Relaxed structures: In0.1875Ga0.8125As0.625Sb0.375/In0.0625Al0.5625Ga0.375As0.4375Sb0.5625 on InP(001)

Each layer is strained to the substrate's lattice, and an alloy is one quasirandom cell.

A superlattice of the two layers (Al13As27Ga28In7Sb21), relaxed in r2SCAN:
96
Lattice="8.3226 0 0 0 8.3226 0 0 0 35.8115" pbc="T T T"
In 8.305 0.033 0.816
Ga 8.291 4.144 0.835
In 4.16 0.025 0.922
Ga 4.176 4.148 0.912
As 2.079 4.158 2.224
As 6.225 4.138 2.3
As 2.05 8.313 2.417
As 6.253 0.007 2.468
Ga 2.135 2.123 3.656
Ga 2.079 6.186 3.69
Ga 6.152 2.117 3.754
Ga 6.231 6.192 3.755
As 4.102 2.09 5.145
As 0.032 6.132 5.075
As 4.118 6.226 5.123
Sb 0.024 2.167 5.171
Ga 4.072 4.168 6.524
Ga 4.078 8.311 6.539
Ga 0.108 4.283 6.66
In 0.098 8.183 6.677
As 2.131 4.201 8.055
Sb 6.213 4.208 8.054
As 2.225 8.284 8.175
Sb 6.12 8.282 8.192
Ga 2.119 2.12 9.447
Ga 6.24 2.134 9.614
Ga 2.2 6.196 9.557
Ga 6.104 6.186 9.739
Sb 0.056 2.152 11.091
Sb 4.133 2.178 11.115
As 4.105 6.13 11.121
Sb 0.033 6.176 11.091
Ga 4.127 4.26 12.689
In 4.14 8.215 12.676
Ga 0.031 4.172 12.762
In 0.015 8.321 12.822
As 6.204 4.203 14.081
As 2.118 4.196 14.15
As 2.134 8.292 14.331
As 6.186 8.285 14.302
Ga 2.199 2.123 15.54
Ga 6.116 2.145 15.491
Ga 2.105 6.2 15.645
Ga 6.218 6.176 15.627
Sb 8.303 2.115 16.922
As 4.176 2.123 17.01
As 0.003 6.179 16.984
As 4.16 6.198 17.055
Al 8.296 8.22 18.339
Ga 4.188 0.011 18.368
Ga 4.11 4.147 18.478
Ga 0.047 4.217 18.467
Sb 2.063 0.088 19.885
As 2.057 4.081 19.865
Sb 6.264 4.175 20.025
Sb 6.266 8.313 19.996
Al 1.984 2.21 21.456
In 2.019 6.141 21.455
Al 6.36 2.08 21.608
Al 6.352 6.249 21.626
As 0.059 2.122 23.025
Sb 4.124 2.12 23.039
Sb 4.208 6.226 23.114
As 8.302 6.222 23.104
Al 0.095 0.019 24.4
Al 0.012 4.16 24.495
Al 4.032 0.014 24.615
Ga 4.163 4.167 24.676
As 2.041 4.173 25.964
As 6.299 4.184 25.956
As 2.004 8.308 25.97
Sb 6.285 8.318 25.982
Ga 2.058 2.083 27.322
Al 6.25 2.216 27.39
Ga 1.993 6.233 27.395
Al 6.353 6.123 27.486
Sb 0.017 2.096 28.92
Sb 4.132 2.11 28.937
As 0.038 6.187 28.917
Sb 4.131 6.216 28.959
Al 8.313 8.201 30.333
Ga 0.093 4.224 30.424
Ga 4.178 0.01 30.508
Ga 4.034 4.154 30.576
Sb 2.019 0.08 31.975
As 2.003 4.103 31.956
Sb 6.286 4.181 31.967
Sb 6.313 8.303 32.048
Al 1.937 2.218 33.53
Al 6.378 2.125 33.599
In 1.97 6.15 33.571
Al 6.371 6.2 33.637
Sb 4.143 2.181 35.01
As 0.009 2.201 35.087
Sb 4.237 6.156 35.121
As 8.242 6.141 35.197
